Relaxed surfaces of RuAl (Pm-3m)

Miller indices refer to the conventional cell with roughly a = 3.0 Å. A slab's termination, or an adsorbate's site, needn't be the most stable one. Unless it was free, the lattice is the bulk crystal's, which may come from another functional.

A (110) slab with F added as an adsorbate (Al8FRu8), relaxed in RPBE with the first 8 atoms held:
17
Lattice="3.0212 4.2726 0 -3.0212 4.2726 0 0 0 20.8289" pbc="T T F"
Ru 0 0 5.98
Al -1.511 2.136 5.986
Al 1.511 2.136 5.986
Ru 0 4.273 5.98
Ru 0 2.136 8.114
Al -1.511 4.273 8.098
Al 1.511 4.273 8.098
Ru 0 6.409 8.114
Al -1.505 2.143 10.173
Al 1.505 2.143 10.173
Ru 0 0.001 10.283
Ru 0 4.282 10.277
Ru 0 2.31 12.238
Ru 0 6.217 12.23
Al -1.639 4.261 12.501
Al 1.639 4.261 12.501
F 0 8.538 13.895

A (110) slab with F added as an adsorbate (Al8FRu8), relaxed in RPBE with the first 8 atoms held:
17
Lattice="3.0212 4.2726 0 -3.0212 4.2726 0 0 0 20.8289" pbc="T T F"
Ru 0 0 5.98
Al -1.511 2.136 5.986
Al 1.511 2.136 5.986
Ru 0 4.273 5.98
Ru 0 2.136 8.114
Al -1.511 4.273 8.098
Al 1.511 4.273 8.098
Ru 0 6.409 8.114
Al 1.514 2.156 10.148
Al 1.507 6.402 10.235
Ru -2.993 4.272 10.262
Ru -0.028 4.269 10.264
Ru 0.146 2.167 12.275
Al 1.512 4.42 12.33
Ru -0.152 6.442 12.283
Al -1.512 4.062 12.55
F -1.479 4.955 14.072

A (110) slab with F added as an adsorbate (Al8FRu8), relaxed in RPBE with the first 8 atoms held:
17
Lattice="3.0212 4.2726 0 -3.0212 4.2726 0 0 0 20.8289" pbc="T T F"
Ru 0 0 5.98
Al -1.511 2.136 5.986
Al 1.511 2.136 5.986
Ru 0 4.273 5.98
Ru 0 2.136 8.114
Al -1.511 4.273 8.098
Al 1.511 4.273 8.098
Ru 0 6.409 8.114
Al 1.511 2.153 10.194
Al 1.511 6.392 10.194
Ru -2.989 4.273 10.253
Ru -0.032 4.273 10.253
Ru 0 2.136 12.267
Al 1.511 4.273 12.317
Ru 0 6.409 12.267
Al -1.511 4.273 12.601
F -1.511 4.273 14.323
